Relaxed surfaces of Ho6SbO12 (R-3)

Miller indices refer to the conventional cell with roughly a = 9.8 Å, c = 9.3 Å. A slab's termination, or an adsorbate's site, needn't be the most stable one. Unless it was free, the lattice is the bulk crystal's, which may come from another functional.

A (0001) slab with O added as an adsorbate (18 Ho, 37 O and 3 Sb atoms, net moment 2.8 μB), relaxed in RPBE with the first 35 atoms held:
58
Lattice="9.9087 0 0 4.9543 8.5812 0 0 0 23.6902" pbc="T T F"
O 1.787 0.404 6.565
O 8.665 1.346 6.565
O 4.41 6.831 6.565
O 11.143 4.148 6.846
O 7.93 5.439 6.846
O 10.654 7.576 6.846
Ho 9.069 3.564 7.33
Ho 12.196 6.072 7.33
Ho 8.461 7.526 7.33
Sb 0 0 7.458
Ho 6.528 0.948 7.704
Ho 2.512 2.454 7.704
Ho 5.823 5.179 7.704
O 4.217 1.028 7.973
O 6.91 3.138 7.973
O 3.736 4.415 7.973
O 10.427 1.663 8.593
O 6.135 7.301 8.593
O 13.164 8.198 8.593
O 9.25 4.097 9.536
O 11.644 5.963 9.536
O 8.832 7.103 9.536
O 6.249 1.21 9.915
O 2.878 2.564 9.915
O 5.736 4.807 9.915
Ho 4.136 0.698 10.368
Ho 7.236 3.233 10.368
Ho 3.491 4.65 10.368
Sb 9.909 5.721 10.595
Ho 10.727 2.162 10.822
Ho 6.418 6.791 10.822
Ho 12.581 8.209 10.822
O 2.077 0.296 11.275
O 8.614 1.65 11.275
O 4.173 6.635 11.275
O 8.161 5.474 11.649
O 10.973 4.346 11.664
O 10.559 7.338 11.691
O 4.403 1.137 12.631
O 6.646 3.243 12.602
O 3.788 4.113 12.568
O 10.636 1.849 13.178
O 12.94 8.295 13.227
O 6.279 7.007 13.321
Ho 2.325 0.488 13.461
Ho 8.353 1.889 13.475
Ho 4.108 6.233 13.496
Sb 4.894 2.812 13.749
Ho 7.423 5.094 13.793
Ho 11.311 3.942 13.882
Ho 10.9 7.902 13.877
O 9.122 3.837 14.356
O 11.952 5.995 14.359
O 6.227 1.524 14.604
O 3.099 2.455 14.618
O 5.421 4.544 14.65
O 8.963 6.726 14.723
O 8.759 7.989 15.166

A (0001) slab with O added as an adsorbate (18 Ho, 37 O and 3 Sb atoms, net moment 2.9 μB), relaxed in RPBE with the first 35 atoms held:
58
Lattice="9.9087 0 0 4.9543 8.5812 0 0 0 23.6902" pbc="T T F"
O 1.787 0.404 6.565
O 8.665 1.346 6.565
O 4.41 6.831 6.565
O 11.143 4.148 6.846
O 7.93 5.439 6.846
O 10.654 7.576 6.846
Ho 9.069 3.564 7.33
Ho 12.196 6.072 7.33
Ho 8.461 7.526 7.33
Sb 0 0 7.458
Ho 6.528 0.948 7.704
Ho 2.512 2.454 7.704
Ho 5.823 5.179 7.704
O 4.217 1.028 7.973
O 6.91 3.138 7.973
O 3.736 4.415 7.973
O 10.427 1.663 8.593
O 6.135 7.301 8.593
O 13.164 8.198 8.593
O 9.25 4.097 9.536
O 11.644 5.963 9.536
O 8.832 7.103 9.536
O 6.249 1.21 9.915
O 2.878 2.564 9.915
O 5.736 4.807 9.915
Ho 4.136 0.698 10.368
Ho 7.236 3.233 10.368
Ho 3.491 4.65 10.368
Sb 9.909 5.721 10.595
Ho 10.727 2.162 10.822
Ho 6.418 6.791 10.822
Ho 12.581 8.209 10.822
O 2.077 0.296 11.275
O 8.614 1.65 11.275
O 4.173 6.635 11.275
O 10.944 4.336 11.677
O 8.143 5.436 11.664
O 10.551 7.322 11.662
O 3.697 4.184 12.536
O 4.559 1.169 12.781
O 6.62 3.072 12.793
O 10.687 1.8 13.205
O 6.152 7.03 13.227
O 12.821 8.351 13.294
Ho 2.443 0.34 13.499
Ho 8.516 1.876 13.456
Ho 4.065 6.342 13.482
Sb 4.777 3.012 13.651
Ho 11.295 3.886 13.896
Ho 7.588 5.353 13.89
Ho 10.73 7.632 13.853
O 9.145 3.858 14.366
O 11.9 5.923 14.36
O 8.66 7.234 14.379
O 5.415 4.617 14.646
O 3.164 2.475 14.677
O 6.292 0.645 15.972
O 7.313 1.388 15.971

A (0001) slab with CO added as an adsorbate (1 C, 18 Ho, 37 O and 3 Sb atoms, net moment 0.9 μB), relaxed in RPBE with the first 35 atoms held:
59
Lattice="9.9087 0 0 4.9543 8.5812 0 0 0 23.6902" pbc="T T F"
O 1.787 0.404 6.565
O 8.665 1.346 6.565
O 4.41 6.831 6.565
O 11.143 4.148 6.846
O 7.93 5.439 6.846
O 10.654 7.576 6.846
Ho 9.069 3.564 7.33
Ho 12.196 6.072 7.33
Ho 8.461 7.526 7.33
Sb 0 0 7.458
Ho 6.528 0.948 7.704
Ho 2.512 2.454 7.704
Ho 5.823 5.179 7.704
O 4.217 1.028 7.973
O 6.91 3.138 7.973
O 3.736 4.415 7.973
O 10.427 1.663 8.593
O 6.135 7.301 8.593
O 13.164 8.198 8.593
O 9.25 4.097 9.536
O 11.644 5.963 9.536
O 8.832 7.103 9.536
O 6.249 1.21 9.915
O 2.878 2.564 9.915
O 5.736 4.807 9.915
Ho 4.136 0.698 10.368
Ho 7.236 3.233 10.368
Ho 3.491 4.65 10.368
Sb 9.909 5.721 10.595
Ho 10.727 2.162 10.822
Ho 6.418 6.791 10.822
Ho 12.581 8.209 10.822
O 2.077 0.296 11.275
O 8.614 1.65 11.275
O 4.173 6.635 11.275
O 10.988 4.323 11.663
O 8.158 5.485 11.663
O 10.58 7.354 11.663
O 4.425 1.138 12.673
O 6.711 3.263 12.673
O 3.727 4.18 12.673
O 10.593 1.865 13.317
O 6.228 7.056 13.317
O 12.905 8.241 13.317
Ho 2.348 0.483 13.467
Ho 8.317 1.792 13.467
Ho 4.198 6.306 13.467
Sb 4.954 2.86 13.815
Ho 11.51 3.86 13.807
Ho 7.497 5.264 13.807
Ho 10.719 8.038 13.807
O 9.417 4.389 14.549
O 11.307 5.961 14.549
O 9.002 6.812 14.549
O 6.246 1.553 14.65
O 3.176 2.395 14.65
O 5.441 4.633 14.65
C 9.909 5.721 15.245
O 9.909 5.721 16.466

A (0001) slab with CO added as an adsorbate (1 C, 18 Ho, 37 O and 3 Sb atoms, net moment 0.9 μB), relaxed in RPBE with the first 35 atoms held:
59
Lattice="9.9087 0 0 4.9543 8.5812 0 0 0 23.6902" pbc="T T F"
O 1.787 0.404 6.565
O 8.665 1.346 6.565
O 4.41 6.831 6.565
O 11.143 4.148 6.846
O 7.93 5.439 6.846
O 10.654 7.576 6.846
Ho 9.069 3.564 7.33
Ho 12.196 6.072 7.33
Ho 8.461 7.526 7.33
Sb 0 0 7.458
Ho 6.528 0.948 7.704
Ho 2.512 2.454 7.704
Ho 5.823 5.179 7.704
O 4.217 1.028 7.973
O 6.91 3.138 7.973
O 3.736 4.415 7.973
O 10.427 1.663 8.593
O 6.135 7.301 8.593
O 13.164 8.198 8.593
O 9.25 4.097 9.536
O 11.644 5.963 9.536
O 8.832 7.103 9.536
O 6.249 1.21 9.915
O 2.878 2.564 9.915
O 5.736 4.807 9.915
Ho 4.136 0.698 10.368
Ho 7.236 3.233 10.368
Ho 3.491 4.65 10.368
Sb 9.909 5.721 10.595
Ho 10.727 2.162 10.822
Ho 6.418 6.791 10.822
Ho 12.581 8.209 10.822
O 2.077 0.296 11.275
O 8.614 1.65 11.275
O 4.173 6.635 11.275
O 10.973 4.34 11.698
O 8.212 5.533 11.702
O 10.564 7.371 11.677
O 4.273 1.243 12.708
O 6.7 3.388 12.653
O 3.841 4.11 12.695
O 12.944 8.329 13.213
O 6.141 6.92 13.266
Ho 2.319 0.227 13.438
O 10.756 1.831 13.38
Ho 4.005 6.374 13.444
Ho 8.409 1.908 13.497
Sb 5.069 2.806 13.62
Ho 11.256 3.993 13.891
Ho 7.753 5.446 13.881
Ho 10.782 7.878 13.883
O 11.87 6.021 14.339
O 9.164 3.89 14.376
O 8.709 7.313 14.37
O 6.261 1.528 14.562
O 5.366 4.436 15.033
O 3.637 3.008 15.231
C 4.314 4.037 15.843
O 4.016 4.553 16.896

A (0001) slab (18 Ho, 36 O and 3 Sb atoms, net moment 2.9 μB), relaxed in RPBE with the first 35 atoms held:
57
Lattice="9.9087 0 0 4.9543 8.5812 0 0 0 23.6902" pbc="T T F"
O 1.787 0.404 6.565
O 8.665 1.346 6.565
O 4.41 6.831 6.565
O 11.143 4.148 6.846
O 7.93 5.439 6.846
O 10.654 7.576 6.846
Ho 9.069 3.564 7.33
Ho 12.196 6.072 7.33
Ho 8.461 7.526 7.33
Sb 0 0 7.458
Ho 6.528 0.948 7.704
Ho 2.512 2.454 7.704
Ho 5.823 5.179 7.704
O 4.217 1.028 7.973
O 6.91 3.138 7.973
O 3.736 4.415 7.973
O 10.427 1.663 8.593
O 6.135 7.301 8.593
O 13.164 8.198 8.593
O 9.25 4.097 9.536
O 11.644 5.963 9.536
O 8.832 7.103 9.536
O 6.249 1.21 9.915
O 2.878 2.564 9.915
O 5.736 4.807 9.915
Ho 4.136 0.698 10.368
Ho 7.236 3.233 10.368
Ho 3.491 4.65 10.368
Sb 9.909 5.721 10.595
Ho 10.727 2.162 10.822
Ho 6.418 6.791 10.822
Ho 12.581 8.209 10.822
O 2.077 0.296 11.275
O 8.614 1.65 11.275
O 4.173 6.635 11.275
O 10.985 4.338 11.656
O 8.173 5.48 11.656
O 10.568 7.344 11.656
O 4.434 1.2 12.596
O 6.652 3.24 12.596
O 3.777 4.141 12.596
O 10.644 1.832 13.217
O 6.173 7.028 13.217
O 12.908 8.302 13.217
Ho 2.442 0.408 13.489
Ho 8.334 1.911 13.489
Ho 4.087 6.262 13.489
Sb 4.954 2.86 13.733
Ho 11.354 3.914 13.861
Ho 7.621 5.372 13.861
Ho 10.751 7.876 13.861
O 9.162 3.865 14.346
O 11.889 6.002 14.346
O 8.675 7.296 14.346
O 6.197 1.511 14.629
O 3.164 2.459 14.629
O 5.502 4.611 14.629

A (0001) slab with C added as an adsorbate (1 C, 18 Ho, 36 O and 3 Sb atoms, net moment 0.4 μB), relaxed in RPBE with the first 35 atoms held:
58
Lattice="9.9087 0 0 4.9543 8.5812 0 0 0 23.6902" pbc="T T F"
O 1.787 0.404 6.565
O 8.665 1.346 6.565
O 4.41 6.831 6.565
O 11.143 4.148 6.846
O 7.93 5.439 6.846
O 10.654 7.576 6.846
Ho 9.069 3.564 7.33
Ho 12.196 6.072 7.33
Ho 8.461 7.526 7.33
Sb 0 0 7.458
Ho 6.528 0.948 7.704
Ho 2.512 2.454 7.704
Ho 5.823 5.179 7.704
O 4.217 1.028 7.973
O 6.91 3.138 7.973
O 3.736 4.415 7.973
O 10.427 1.663 8.593
O 6.135 7.301 8.593
O 13.164 8.198 8.593
O 9.25 4.097 9.536
O 11.644 5.963 9.536
O 8.832 7.103 9.536
O 6.249 1.21 9.915
O 2.878 2.564 9.915
O 5.736 4.807 9.915
Ho 4.136 0.698 10.368
Ho 7.236 3.233 10.368
Ho 3.491 4.65 10.368
Sb 9.909 5.721 10.595
Ho 10.727 2.162 10.822
Ho 6.418 6.791 10.822
Ho 12.581 8.209 10.822
O 2.077 0.296 11.275
O 8.614 1.65 11.275
O 4.173 6.635 11.275
O 10.838 4.284 11.75
O 8.199 5.635 11.75
O 10.689 7.244 11.75
O 4.364 0.839 12.768
O 7 3.36 12.768
O 3.499 4.383 12.768
O 10.561 1.908 13.331
O 6.281 7.063 13.331
O 12.885 8.192 13.331
Ho 2.305 0.483 13.443
Ho 8.338 1.755 13.443
Ho 4.22 6.343 13.443
Ho 11.586 3.792 13.814
Ho 7.4 5.232 13.814
Ho 10.74 8.138 13.814
Sb 4.954 2.86 13.993
O 6.392 1.447 14.76
O 3.012 2.322 14.76
O 5.46 4.812 14.76
O 9.443 4.504 14.924
O 11.195 5.926 14.924
O 9.088 6.733 14.924
C 9.909 5.721 14.969
